Relaxed point defects in Ca2Nb2O7 (P21)

Each is one defect in a periodic cell, named by the atoms that it adds and removes. Nearby atoms may have rearranged, and its site needn't be the most stable one. Unless it was free, the lattice is the bulk crystal's, which may come from another functional.

Ag in place of one Ca atom (AgCa15Nb16O56, charge -3, atomic moments summing to 1.8 μB), relaxed in r2SCAN:
88
Lattice="7.6773 -5.4834 -0.0001 7.6773 5.4834 -0.0001 -1.9418 0 13.2896" pbc="T T T"
Ca 8.616 0.004 0.841
O 3.08 1.278 0.759
O 10.76 1.274 0.78
O 6.442 -4.336 0.938
Ca 0.939 -0.029 0.852
O 6.458 1.137 0.952
O 6.958 -1.619 1.221
O 6.949 3.855 1.265
Ca 4.723 -0.434 1.36
Ca 12.396 -0.431 1.385
O 10.228 -1.452 1.522
O 2.56 -1.465 1.556
Nb 6.737 -3.112 2.334
Nb 10.504 -3.087 2.285
Nb 10.505 2.377 2.331
Nb 6.735 2.35 2.384
O 8.628 -3.737 2.477
O 8.631 1.74 2.526
O 4.798 -2.648 2.59
O 4.768 2.831 2.585
O 3.36 0.624 3.589
O 11.046 0.61 3.616
O 13.903 0.643 3.639
O 6.208 0.631 3.662
O 6.935 -2.184 4.202
O 10.335 -2.218 4.236
O 6.939 3.251 4.227
O 2.668 -2.255 4.261
Ca 4.757 -3.282 4.96
Ca 4.786 2.206 4.961
Nb 6.711 -0.475 5.15
Nb 10.55 -0.486 5.121
Nb 2.9 -0.43 5.078
Nb 6.685 5.056 5.114
O 0.963 -0.184 5.187
O 8.628 0.031 5.166
Ag 8.632 -3.269 5.363
O 4.784 -1.042 5.481
O 12.473 -1.039 5.477
Ca 8.647 2.36 5.54
O 6.266 -4.414 6.442
O 3.31 1.047 6.424
O 6.326 1.105 6.389
O 10.916 1.087 6.377
O 2.508 -1.687 6.948
O 7.068 3.819 6.929
O 6.962 -1.564 6.954
O 10.297 -1.59 6.956
O 8.626 -3.729 7.818
Ca 4.795 -0.447 7.756
Ca 12.434 -0.445 7.755
O 8.621 1.687 7.787
Nb 6.732 -3.207 8.115
Nb 2.837 2.27 8.144
O 4.75 -2.775 8.222
Nb 6.717 2.29 8.186
Nb 10.531 2.285 8.221
O 4.816 2.701 8.213
Ca 8.647 -0.556 8.307
Ca 0.965 -0.52 8.31
O 3.099 0.469 9.039
O 10.766 0.491 9.03
O 6.453 -4.985 9.071
O 6.47 0.516 9.059
O 2.33 -2.16 9.718
O 7.2 -2.136 9.651
O 10.056 -2.15 9.682
O 7.238 3.35 9.664
O 4.791 -1.007 10.742
O 0.954 0.094 10.699
O 8.634 0.075 10.666
O 4.783 4.468 10.752
Nb -1.001 -0.373 10.918
Nb 6.689 -0.42 10.918
Nb 10.585 -0.39 10.971
Nb 2.916 -0.339 10.959
O 10.857 1.251 11.74
O 3.185 1.283 11.752
Ca 8.687 -3.176 11.858
Ca 8.698 2.316 11.877
O 6.455 -4.365 12.037
O 6.465 1.098 12.02
O 6.96 -1.609 12.348
O 6.95 3.884 12.339
Ca 4.783 -2.762 12.406
Ca 4.816 2.716 12.442
O 2.674 -1.476 12.496
O 10.331 -1.483 12.514

Ag in place of one Ca atom (AgCa31Nb32O112, charge -1), relaxed in r2SCAN:
176
Lattice="7.6773 -10.9669 -0.0001 7.6773 10.9669 -0.0001 -1.9418 0 13.2896" pbc="T T T"
O 3.058 -4.186 0.789
O 10.735 -4.189 0.791
O 3.059 1.296 0.785
O 10.734 1.294 0.789
Ca 8.617 -5.475 0.865
O 6.474 -4.31 0.95
Ca 0.941 0.01 0.869
Ca 8.618 0.007 0.878
O 14.153 1.175 0.946
Ca 8.622 5.495 0.878
O 6.483 1.174 0.952
O 6.484 6.66 0.951
O 6.938 -7.076 1.265
O 6.944 -1.6 1.266
O 6.951 3.887 1.272
O 6.944 9.374 1.26
Ca 4.727 -5.879 1.396
Ca 4.731 -0.394 1.387
Ca 12.406 -0.394 1.399
Ca 4.733 5.091 1.387
O 10.252 -6.926 1.532
O 2.572 -1.44 1.531
O 10.25 -1.445 1.542
O 10.246 4.038 1.544
Nb 6.734 -8.577 2.348
Nb 2.825 -3.068 2.304
Nb 10.5 -3.076 2.309
Nb 2.824 2.413 2.303
Nb 10.5 2.407 2.309
Nb 6.735 -3.099 2.353
Nb 6.735 2.386 2.355
Nb 6.736 7.878 2.35
O 8.627 -3.708 2.581
O 4.783 -2.666 2.639
O 12.462 -2.667 2.64
O 0.951 1.776 2.578
O 8.629 1.772 2.591
O 4.786 2.813 2.638
O 12.458 2.81 2.639
O 8.63 7.266 2.586
O 3.366 -4.9 3.588
O 6.192 -4.894 3.635
O 11.062 -4.903 3.596
O 3.374 0.581 3.59
O 6.207 0.586 3.639
O 11.046 0.578 3.602
O 13.88 0.588 3.628
O 6.213 6.075 3.626
O 6.943 -7.718 4.249
O 2.649 -2.254 4.28
O 10.32 -2.254 4.286
O 6.948 -2.238 4.262
O 2.647 3.233 4.272
O 6.95 3.247 4.261
O 10.321 3.231 4.284
O 6.944 8.729 4.259
Ca 4.774 -3.284 4.998
Ca 4.764 2.201 5.001
Ca 12.455 2.201 5.001
Ca 4.769 7.682 4.998
Nb 6.684 -5.94 5.107
O 8.627 -5.548 5.105
Nb 2.897 -0.459 5.07
Nb 6.681 -0.463 5.111
Nb 10.573 -0.467 5.082
Nb 2.893 5.022 5.076
Nb 6.684 5.027 5.095
Nb 10.573 5.022 5.065
Nb 6.681 10.511 5.101
O 0.95 -0.062 5.151
O 8.627 -0.064 5.169
O 8.628 5.421 5.163
O 4.778 -6.521 5.49
O 4.789 -1.045 5.499
O 12.467 -1.046 5.497
Ca 0.962 2.297 5.531
Ca 8.639 2.295 5.537
O 4.801 4.446 5.487
Ca 8.64 7.782 5.53
Ca 8.639 -3.19 5.556
O 6.346 -9.944 6.376
O 3.226 -4.461 6.363
O 10.896 -4.46 6.37
O 6.352 -4.446 6.384
O 3.222 1.01 6.361
O 6.343 1.043 6.38
O 10.903 1.028 6.367
O 6.345 6.519 6.375
O 6.991 -7.22 6.884
O 2.499 -1.714 6.93
O 7.06 -1.696 6.924
O 10.195 -1.708 6.937
O 2.59 3.742 6.9
O 7.068 3.784 6.927
O 10.185 3.771 6.94
O 7.079 9.263 6.916
Ca 4.759 -5.933 7.772
O 8.621 -3.742 7.839
Ca 4.763 -0.43 7.776
Ca 12.449 -0.438 7.774
O 0.945 1.704 7.797
O 8.622 1.697 7.804
Ca 4.779 5.032 7.768
O 8.623 7.184 7.798
O 4.778 -8.3 8.145
O 4.773 -2.781 8.115
O 4.795 8.182 8.115
Nb 6.743 -8.658 8.226
Ag 8.634 -6.063 8.17
Nb 2.84 -3.198 8.23
Nb 6.728 -3.209 8.22
Nb 10.513 -3.218 8.25
Nb 6.725 2.287 8.207
Nb 10.514 2.28 8.236
O 4.788 2.667 8.152
Nb 6.725 7.774 8.201
Ca 0.965 -0.536 8.306
Ca 8.641 -0.549 8.31
Nb 2.813 2.314 8.263
Ca 8.64 4.948 8.319
O 6.473 -10.461 9.035
O 3.083 -4.985 9.024
O 3.082 0.504 9.026
O 6.469 0.51 9.047
O 10.762 0.493 9.026
O 6.473 5.996 9.045
O 6.337 -4.912 9.104
O 3.212 6.034 9.081
O 2.363 -2.155 9.706
O 7.2 -2.138 9.679
O 10.048 -2.15 9.719
O 7.208 3.332 9.675
O 10.039 3.324 9.712
O 7.207 8.819 9.669
O 7.13 -7.7 9.758
O 2.431 3.266 9.805
O 4.774 -6.45 10.745
O 8.631 -5.392 10.691
O 4.784 -0.959 10.718
O 12.46 -0.958 10.717
O 0.952 0.077 10.665
O 8.629 0.078 10.671
O 4.795 4.52 10.747
O 8.629 5.553 10.669
Nb 6.701 -5.83 10.938
Nb -1 -0.342 10.948
Nb 2.919 -5.815 11.007
Nb 2.91 -0.324 11.002
Nb 6.677 -0.349 10.955
Nb 10.587 -0.327 11.004
Nb 6.674 5.131 10.958
Nb 2.898 5.162 10.994
O 3.158 -4.181 11.773
O 3.163 1.288 11.797
O 10.841 1.304 11.768
O 3.156 6.78 11.795
Ca 1.003 -3.138 11.902
Ca 8.681 -3.141 11.907
Ca 1.005 2.368 11.91
Ca 8.683 2.354 11.908
O 6.469 -9.819 12.044
O 6.471 -4.338 12.043
O 6.468 1.151 12.042
O 6.473 6.634 12.045
O 6.933 9.405 12.347
Ca 4.801 -8.206 12.42
O 6.926 -7.034 12.37
Ca 4.796 -2.738 12.421
O 6.933 -1.562 12.359
Ca 4.79 2.761 12.424
O 6.943 3.921 12.364
Ca 4.793 8.233 12.42
O 2.674 -1.451 12.512
O 10.354 -1.442 12.522
O 2.688 4.047 12.528
O 10.346 4.037 12.526

Ag in place of one Ca atom (AgCa31Nb32O112, charge -2, atomic moments summing to 0.9 μB), relaxed in r2SCAN:
176
Lattice="7.6773 -10.9669 -0.0001 7.6773 10.9669 -0.0001 -1.9418 0 13.2896" pbc="T T T"
O 3.058 -4.185 0.782
O 10.741 -4.186 0.784
O 3.056 1.293 0.779
O 10.726 1.291 0.779
Ca 8.614 -5.478 0.867
O 6.464 -4.31 0.948
Ca 0.941 0.016 0.866
Ca 8.618 0.007 0.869
O 6.487 1.169 0.945
O 14.154 1.172 0.94
Ca 8.62 5.495 0.876
O 6.483 6.662 0.947
O 6.935 -7.077 1.264
O 6.942 -1.605 1.261
O 6.956 3.884 1.265
O 6.946 9.37 1.259
Ca 4.721 -5.886 1.402
Ca 4.727 -0.383 1.387
Ca 12.408 -0.382 1.398
Ca 4.735 5.087 1.39
O 10.252 -6.922 1.533
O 2.568 -1.442 1.532
O 10.249 -1.446 1.541
O 10.238 4.038 1.543
Nb 2.825 -3.069 2.304
Nb 10.501 -3.078 2.305
Nb 2.821 2.416 2.305
Nb 10.494 2.406 2.309
Nb 6.736 -8.577 2.354
Nb 6.731 -3.102 2.354
Nb 6.741 2.384 2.356
Nb 6.734 7.876 2.354
O 8.627 -3.712 2.564
O 4.781 -2.659 2.637
O 12.462 -2.66 2.637
O 8.629 1.749 2.578
O 0.951 1.763 2.561
O 4.79 2.806 2.611
O 12.451 2.802 2.614
O 8.629 7.264 2.579
O 3.366 -4.899 3.582
O 6.193 -4.882 3.635
O 11.06 -4.891 3.595
O 3.377 0.572 3.581
O 6.205 0.582 3.634
O 11.046 0.571 3.596
O 13.875 0.58 3.62
O 6.213 6.077 3.621
O 6.935 -7.736 4.235
O 6.95 3.241 4.248
O 2.645 -2.255 4.278
O 10.308 -2.255 4.281
O 6.959 -2.237 4.256
O 2.657 3.214 4.256
O 10.319 3.223 4.271
O 6.948 8.729 4.256
Ca 4.77 -3.287 4.996
Ca 4.763 2.209 4.986
Ca 12.452 2.208 4.987
Ca 4.768 7.68 4.996
Nb 6.683 -5.94 5.106
O 8.63 -5.579 5.096
Nb 2.894 -0.456 5.067
Nb 6.683 -0.464 5.11
Nb 10.568 -0.47 5.081
O 0.949 -0.048 5.139
Nb 2.894 5.024 5.072
Nb 6.683 5.028 5.094
Nb 10.573 5.023 5.063
Nb 6.682 10.514 5.099
O 8.626 -0.052 5.166
O 8.628 5.415 5.162
O 4.772 -6.511 5.486
O 4.788 -1.045 5.492
O 12.466 -1.045 5.491
Ca 0.964 2.315 5.52
Ca 8.639 2.303 5.527
O 4.802 4.457 5.485
Ca 8.64 7.775 5.53
Ca 8.638 -3.214 5.554
O 6.341 -9.939 6.371
O 3.223 -4.445 6.37
O 6.357 -4.424 6.401
O 10.887 -4.439 6.385
O 3.225 1.014 6.357
O 10.905 1.036 6.36
O 6.338 1.051 6.374
O 6.345 6.536 6.382
O 6.985 -7.213 6.882
O 2.493 -1.707 6.923
O 7.055 -1.685 6.915
O 10.196 -1.699 6.928
O 2.59 3.742 6.894
O 7.068 3.786 6.924
O 10.18 3.772 6.936
O 7.081 9.271 6.911
Ca 4.753 -5.927 7.76
Ca 4.761 -0.422 7.767
Ca 12.446 -0.429 7.765
O 0.943 1.71 7.792
O 8.619 1.695 7.798
Ca 4.784 5.04 7.757
O 8.621 7.195 7.803
O 8.619 -3.708 7.855
O 4.777 -8.296 8.143
O 4.768 -2.755 8.119
O 4.795 8.206 8.119
Nb 6.742 -8.653 8.222
Ag 8.637 -6.036 8.151
Nb 2.845 -3.198 8.218
Nb 6.715 -3.216 8.197
Nb 10.523 -3.222 8.228
Nb 6.723 2.286 8.199
Nb 10.513 2.28 8.229
O 4.784 2.674 8.151
Nb 6.719 7.773 8.187
Ca 8.639 -0.559 8.308
Ca 0.964 -0.538 8.303
Nb 2.812 2.319 8.261
Ca 8.64 4.955 8.314
O 6.472 -10.458 9.03
O 3.085 -4.984 9.024
O 3.08 0.507 9.019
O 6.463 0.513 9.042
O 10.762 0.496 9.019
O 6.468 5.997 9.045
O 6.33 -4.911 9.108
O 3.213 6.034 9.082
O 2.361 -2.156 9.703
O 7.188 -2.132 9.668
O 10.059 -2.147 9.709
O 7.207 3.333 9.669
O 10.036 3.325 9.707
O 7.205 8.818 9.665
O 7.134 -7.696 9.756
O 2.423 3.269 9.803
O 4.774 -6.457 10.748
O 8.63 -5.391 10.698
O 4.778 -0.962 10.72
O 12.461 -0.96 10.718
O 0.95 0.08 10.658
O 8.627 0.078 10.664
O 4.793 4.515 10.747
O 8.628 5.554 10.665
Nb 6.699 -5.832 10.934
Nb -0.999 -0.352 10.937
Nb 6.676 -0.365 10.94
Nb 2.917 -5.819 11.002
Nb 2.905 -0.333 10.994
Nb 10.584 -0.337 10.993
Nb 6.673 5.128 10.952
Nb 2.898 5.162 10.99
O 3.158 -4.184 11.766
O 3.162 1.281 11.789
O 10.839 1.299 11.755
O 3.157 6.779 11.791
Ca 1.002 -3.139 11.89
Ca 8.681 -3.137 11.896
Ca 8.681 2.344 11.904
Ca 1.005 2.359 11.913
O 6.465 -9.826 12.034
O 6.468 -4.342 12.042
O 6.466 1.141 12.028
O 6.47 6.631 12.041
O 6.937 9.402 12.345
Ca 4.795 -8.215 12.422
O 6.924 -7.036 12.366
Ca 4.792 -2.738 12.421
O 6.932 -1.568 12.356
Ca 4.792 2.752 12.422
O 6.946 3.919 12.359
Ca 4.794 8.236 12.421
O 2.668 -1.453 12.512
O 10.355 -1.442 12.521
O 2.687 4.045 12.523
O 10.338 4.037 12.523

Ag in place of one Ca atom (AgCa31Nb32O112, atomic moments summing to 0.9 μB), relaxed in r2SCAN:
176
Lattice="7.6773 -10.9669 -0.0001 7.6773 10.9669 -0.0001 -1.9418 0 13.2896" pbc="T T T"
O 3.052 -4.196 0.789
O 10.742 -4.184 0.771
O 3.05 1.288 0.792
O 10.735 1.298 0.786
Ca 8.618 -5.479 0.866
O 6.476 -4.314 0.948
Ca 0.936 0.005 0.889
Ca 8.617 0.007 0.874
Ca 8.611 5.486 0.872
O 6.469 6.659 0.943
O 6.479 1.168 0.952
O 14.156 1.181 0.964
O 6.94 -7.077 1.284
O 6.941 -1.6 1.254
O 6.937 3.881 1.263
O 6.94 9.37 1.256
Ca 4.726 -5.883 1.392
Ca 4.728 -0.4 1.399
Ca 12.409 -0.394 1.382
Ca 4.729 5.084 1.39
O 10.249 -6.931 1.539
O 2.569 -1.448 1.541
O 10.253 -1.436 1.53
O 10.243 4.04 1.539
Nb 2.822 -3.078 2.302
Nb 6.734 -3.094 2.342
Nb 10.503 -3.068 2.285
Nb 2.822 2.406 2.304
Nb 10.5 2.411 2.303
Nb 6.735 7.874 2.344
Nb 6.733 -8.576 2.366
Nb 6.732 2.382 2.35
O 8.632 -3.698 2.574
O 4.781 -2.675 2.634
O 12.461 -2.664 2.632
O 0.949 1.778 2.602
O 8.628 1.775 2.589
O 4.781 2.804 2.64
O 12.458 2.814 2.648
O 8.625 7.257 2.585
O 3.376 -4.913 3.599
O 6.2 -4.898 3.628
O 11.076 -4.904 3.553
O 3.363 0.579 3.601
O 6.204 0.582 3.637
O 11.049 0.575 3.588
O 13.875 0.587 3.639
O 6.215 6.07 3.629
O 6.94 -7.73 4.296
O 2.646 -2.259 4.283
O 10.327 -2.257 4.277
O 6.938 -2.239 4.251
O 2.65 3.229 4.285
O 6.942 3.242 4.261
O 10.328 3.225 4.288
O 6.939 8.735 4.256
Ca 4.766 -3.285 4.991
Ca 4.767 2.191 4.998
Ca 12.446 2.193 5.001
Nb 2.902 5.035 5.022
Ca 4.779 7.684 4.981
Nb 6.687 -5.93 5.095
O 8.635 -5.541 5.084
Nb 2.892 -0.47 5.074
Nb 6.68 -0.469 5.105
Nb 10.573 -0.468 5.056
Nb 6.684 5.018 5.095
Nb 10.581 5.012 5.076
Nb 6.677 10.511 5.107
O 0.945 -0.08 5.167
O 8.629 -0.079 5.166
O 8.631 5.404 5.166
O 4.804 -6.538 5.516
Ca 8.622 -3.189 5.517
O 4.785 -1.048 5.497
O 12.461 -1.048 5.511
Ca 0.974 2.277 5.537
Ca 8.637 2.288 5.527
O 4.784 4.438 5.488
Ca 8.634 7.773 5.522
O 10.892 -4.461 6.332
O 6.36 -9.92 6.38
O 3.224 -4.469 6.367
O 6.343 -4.44 6.369
O 3.217 1.01 6.372
O 6.346 1.035 6.377
O 10.899 1.008 6.364
O 6.341 6.513 6.371
O 2.493 -1.729 6.935
O 7.049 -1.699 6.922
O 10.178 -1.736 6.937
O 2.529 3.734 6.916
O 7.056 3.774 6.924
O 10.193 3.755 6.937
O 7.043 9.252 6.931
O 7.143 -7.115 6.994
Ca 4.773 -5.937 7.782
O 8.593 -3.762 7.793
Ca 4.779 -0.459 7.766
Ca 12.455 -0.467 7.783
O 0.948 1.679 7.815
O 8.623 1.696 7.802
Ca 4.768 5.021 7.76
O 8.615 7.168 7.794
Ag 8.787 -6.049 8.029
O 4.807 -8.299 8.109
O 4.769 -2.803 8.12
O 4.77 2.659 8.132
Nb 2.835 -3.215 8.232
Nb 6.716 -3.221 8.211
Nb 10.491 -3.21 8.209
Nb 6.723 2.274 8.198
Nb 10.526 2.267 8.224
Nb 6.728 7.743 8.202
O 4.765 8.101 8.153
Nb 6.752 -8.691 8.261
Ca 0.952 -0.569 8.313
Ca 8.626 -0.55 8.306
Nb 2.829 2.235 8.299
Ca 8.642 4.925 8.312
O 2.978 5.883 8.949
O 6.473 -10.472 9.046
O 3.078 -5 9.019
O 3.089 0.458 9.03
O 6.462 0.501 9.042
O 10.768 0.48 9.016
O 6.469 5.967 9.031
O 6.386 -4.941 9.084
O 2.353 -2.18 9.712
O 7.197 -2.152 9.665
O 10.038 -2.179 9.696
O 7.203 3.314 9.669
O 10.049 3.303 9.702
O 7.193 8.794 9.671
O 7.154 -7.731 9.777
O 2.418 3.201 9.819
O 4.774 -6.467 10.723
O 8.617 -5.434 10.692
O 4.776 -0.979 10.726
O 12.46 -0.974 10.71
O 0.947 0.05 10.667
O 8.627 0.062 10.66
O 4.774 4.521 10.684
O 8.623 5.531 10.662
Nb 6.692 -5.849 10.942
Nb 6.667 5.115 10.948
Nb 2.916 -5.832 11.001
Nb -1.002 -0.372 10.967
Nb 2.9 -0.365 11.025
Nb 6.672 -0.366 10.951
Nb 10.583 -0.338 10.998
Nb 2.88 5.121 10.974
O 3.176 6.768 11.695
O 3.158 -4.201 11.767
O 3.153 1.256 11.804
O 10.841 1.285 11.774
Ca 0.999 -3.166 11.902
Ca 8.68 -3.156 11.885
Ca 0.992 2.344 11.915
Ca 8.678 2.343 11.902
O 6.47 -4.351 12.033
O 6.464 1.134 12.036
O 6.464 6.616 12.033
O 6.461 -9.843 12.052
Ca 4.796 -8.217 12.433
O 6.912 -7.048 12.374
Ca 4.797 -2.755 12.419
O 6.936 -1.575 12.352
Ca 4.781 2.74 12.418
O 6.914 3.903 12.352
Ca 4.785 8.217 12.416
O 6.932 9.381 12.362
O 2.665 -1.481 12.532
O 10.352 -1.463 12.505
O 2.678 4.038 12.52
O 10.345 4.024 12.52

Si in place of one Nb atom (Ca16Nb15O56Si, charge -1), loosely relaxed in r2SCAN:
88
Lattice="7.6773 -5.4834 -0.0001 7.6773 5.4834 -0.0001 -1.9418 0 13.2896" pbc="T T T"
Ca 0.952 -0.007 0.822
Ca 8.615 -0.013 0.82
O 3.074 1.285 0.786
O 10.731 1.28 0.783
O 6.463 -4.334 0.94
O 6.478 1.156 0.953
O 6.967 3.862 1.247
O 6.929 -1.623 1.254
Ca 4.721 -0.417 1.384
Ca 12.409 -0.425 1.367
O 2.555 -1.472 1.532
O 10.253 -1.458 1.538
Nb 6.728 -3.124 2.349
Nb 10.499 -3.09 2.311
Nb 10.498 2.385 2.313
Nb 6.74 2.379 2.352
O 8.624 -3.727 2.55
O 4.776 -2.682 2.644
O 8.628 1.749 2.585
O 4.787 2.802 2.643
O 3.39 0.572 3.587
O 11.019 0.565 3.615
O 13.868 0.596 3.64
O 6.233 0.567 3.674
O 6.951 -2.238 4.248
O 6.945 3.247 4.249
O 10.306 -2.265 4.289
O 2.643 -2.249 4.284
Ca 4.793 -3.281 5.039
Ca 4.775 2.192 5.022
Nb 2.889 -0.457 5.074
Nb 6.678 -0.491 5.143
Nb 10.572 -0.488 5.102
O 0.953 -0.06 5.14
Nb 6.681 5.035 5.125
O 8.618 -0.095 5.252
O 4.778 -1.026 5.508
O 12.463 -1.041 5.523
Ca 8.643 2.287 5.547
Ca 8.574 -3.187 5.62
O 6.403 -4.452 6.399
O 3.158 1.042 6.365
O 6.346 1.023 6.412
O 10.907 1.037 6.366
O 2.553 -1.711 6.933
O 10.165 -1.712 6.928
O 7.087 3.796 6.879
O 6.969 -1.843 6.99
Ca 4.835 -0.54 7.834
Ca 12.537 -0.352 7.831
O 8.636 1.734 7.829
O 8.497 -3.654 7.906
O 4.917 -2.929 8.121
O 4.768 2.717 8.107
Si 6.759 -3.149 8.21
Nb 2.797 2.29 8.231
Nb 6.729 2.303 8.192
Nb 10.623 2.281 8.212
Ca 8.578 -0.57 8.265
Ca 0.959 -0.475 8.258
O 6.513 -4.7 9.022
O 3.089 0.496 8.992
O 10.742 0.482 9
O 6.439 0.585 9.067
O 7.078 -2.106 9.531
O 7.192 3.458 9.595
O 2.42 -2.15 9.679
O 10.056 -2.175 9.737
O 12.473 -0.904 10.612
O 8.635 0.013 10.633
O 0.966 0.112 10.649
O 4.763 -0.997 10.715
Nb 6.689 -0.501 10.88
Nb -1.009 -0.251 10.858
Nb 2.9 -0.345 10.981
Nb 10.582 -0.331 10.965
O 3.197 1.281 11.751
O 10.801 1.3 11.753
Ca 8.724 -3.153 11.875
Ca 8.624 2.327 11.877
O 6.469 -4.306 12.033
O 6.479 1.062 11.969
O 6.921 3.971 12.263
Ca 4.761 -2.752 12.417
O 6.951 -1.625 12.352
Ca 4.854 2.727 12.367
O 2.643 -1.451 12.503
O 10.408 -1.457 12.493

Si in place of one Nb atom (Ca16Nb15O56Si, charge +1), loosely relaxed in r2SCAN:
88
Lattice="7.6773 -5.4834 -0.0001 7.6773 5.4834 -0.0001 -1.9418 0 13.2896" pbc="T T T"
Ca 8.605 0.032 0.824
O 10.746 1.378 0.759
Ca 0.843 -0.038 0.889
O 6.451 1.184 0.935
O 6.453 -4.315 0.954
O 6.921 -1.582 1.238
O 6.931 3.871 1.242
Ca 12.276 -0.42 1.323
O 2.607 -1.337 1.549
Ca 4.788 -0.319 1.65
O 10.111 -1.264 1.713
O 3.728 2.011 1.816
O 8.785 -3.583 2.282
Nb 6.743 -3.075 2.315
Nb 6.849 2.364 2.324
Nb 10.549 2.486 2.277
Si 10.087 -2.623 2.498
O 8.675 1.783 2.539
O 4.758 2.815 2.549
O 4.806 -2.629 2.643
O 6.23 0.534 3.584
O 11.092 0.586 3.591
O 13.957 0.601 3.616
O 3.508 0.332 3.683
O 10.271 -2.348 4.109
O 7.016 -2.279 4.21
O 6.847 3.204 4.195
O 10.306 3.141 4.289
Ca 4.705 2.109 4.893
Ca 4.794 -3.326 4.965
Nb 2.883 -0.558 5.116
Nb 6.67 -0.501 5.09
Nb 10.584 -0.437 5.056
O 0.928 -0.117 5.124
O 8.635 -0.114 5.133
Nb 6.67 4.999 5.079
O 12.439 -1.112 5.438
Ca 8.649 -3.231 5.545
O 4.83 -1.13 5.545
Ca 8.58 2.252 5.516
O 6.362 1.013 6.326
O 10.904 0.976 6.332
O 6.304 -4.51 6.372
O 3.215 0.986 6.372
O 10.183 -1.784 6.845
O 7.082 -1.763 6.899
O 7.07 3.741 6.891
O 2.51 -1.763 6.965
O 8.607 -3.824 7.798
Ca 4.752 -0.482 7.79
Ca 12.453 -0.493 7.751
O 8.625 1.671 7.793
O 4.784 2.647 8.132
Nb 6.714 -3.234 8.192
O 4.772 -2.839 8.156
Nb 2.841 2.231 8.191
Nb 6.725 2.264 8.186
Ca 0.947 -0.567 8.316
Ca 8.644 -0.582 8.271
Nb 10.498 2.265 8.269
O 6.453 -5.005 9.039
O 10.761 0.449 8.984
O 3.073 0.482 9.032
O 6.473 0.47 8.994
O 2.344 -2.191 9.739
O 7.201 -2.196 9.667
O 10.03 -2.178 9.654
O 7.187 3.302 9.66
O 0.929 0.051 10.634
O 8.616 0.063 10.634
O 4.755 -0.93 10.72
O 4.775 4.524 10.724
Nb 6.649 -0.319 10.917
Nb -1.015 -0.359 10.961
Nb 2.878 -0.321 11.041
Nb 10.581 -0.302 10.966
Ca 8.638 -3.003 11.543
O 10.843 1.315 11.747
O 3.031 1.322 11.821
Ca 8.677 2.369 11.87
O 6.437 1.177 11.996
O 6.525 -4.342 12.08
O 6.931 -1.538 12.314
Ca 4.8 -2.719 12.403
Ca 4.72 2.748 12.393
O 6.918 3.915 12.364
O 2.656 -1.432 12.537
O 10.3 -1.435 12.462

Si in place of one Nb atom (Ca16Nb15O56Si, charge +3), loosely relaxed in r2SCAN:
88
Lattice="7.6773 -5.4834 -0.0001 7.6773 5.4834 -0.0001 -1.9418 0 13.2896" pbc="T T T"
Ca 0.861 -0.085 0.832
Ca 8.583 0.078 0.849
O 10.644 1.295 0.778
O 6.619 -4.247 0.901
Ca 12.504 -0.092 0.946
O 6.441 1.197 0.962
O 6.871 3.898 1.184
O 7.049 -1.579 1.34
Ca 4.877 -0.44 1.443
O 2.665 -1.33 1.505
O 3.138 2.139 1.465
O 11.785 -2.259 1.623
Nb 6.814 2.43 2.319
Nb 10.521 2.495 2.266
Nb 6.764 -3.099 2.369
O 8.64 -3.942 2.602
O 4.81 -2.706 2.551
O 8.646 1.844 2.555
O 4.847 3.03 2.824
Si 2.462 1.912 3.01
O 10.969 0.575 3.533
O 6.166 0.612 3.593
O 13.869 0.613 3.615
O 3.269 0.659 3.638
O 10.169 -2.341 4.051
O 6.938 -2.255 4.234
O 2.644 -2.242 4.227
O 6.906 3.234 4.229
Ca 4.772 -3.285 4.97
Nb 10.554 -0.442 5.025
Nb 6.646 -0.45 5.058
O 8.598 -0.127 5.101
O 0.917 -0.043 5.137
Ca 4.766 2.166 5.074
Nb 6.641 5.025 5.065
Nb 2.805 -0.558 5.247
O 12.409 -1.065 5.431
O 4.755 -1.021 5.449
Ca 8.594 2.24 5.472
Ca 8.537 -3.15 5.626
O 6.365 1.015 6.35
O 10.843 1.008 6.272
O 6.302 -4.477 6.364
O 3.2 1.002 6.389
O 10.162 -1.772 6.834
O 2.459 -1.682 6.884
O 7.014 -1.724 6.91
O 7.032 3.772 6.889
Ca 12.454 -0.481 7.736
O 8.579 -3.78 7.833
Ca 4.797 -0.445 7.808
O 8.625 1.717 7.757
O 4.731 -2.8 8.062
O 4.769 2.656 8.088
Nb 6.677 -3.209 8.214
Nb 10.488 2.249 8.247
Nb 2.823 2.258 8.208
Nb 6.717 2.29 8.188
Ca 8.605 -0.552 8.251
Ca 0.91 -0.534 8.316
O 6.422 -4.974 9.039
O 3.07 0.5 9.03
O 6.483 0.516 9.022
O 10.77 0.494 8.977
O 2.369 -2.2 9.709
O 7.16 -2.174 9.693
O 10.012 -2.139 9.65
O 7.19 3.325 9.657
O 0.937 0.01 10.63
O 8.614 0.118 10.603
O 12.435 -0.951 10.702
O 4.781 -0.929 10.715
Nb -1.021 -0.378 10.943
Nb 6.667 -0.314 10.947
Nb 10.561 -0.317 10.942
Nb 2.889 -0.337 11.026
Ca 8.614 -3.061 11.561
O 10.807 1.208 11.937
O 3.017 1.278 11.856
Ca 8.656 2.365 11.862
O 6.549 -4.35 12.046
O 6.431 1.167 12.035
O 6.895 3.894 12.345
Ca 4.847 -2.735 12.391
O 6.997 -1.496 12.39
O 10.251 -1.484 12.382
Ca 4.708 2.725 12.365
O 2.717 -1.472 12.528
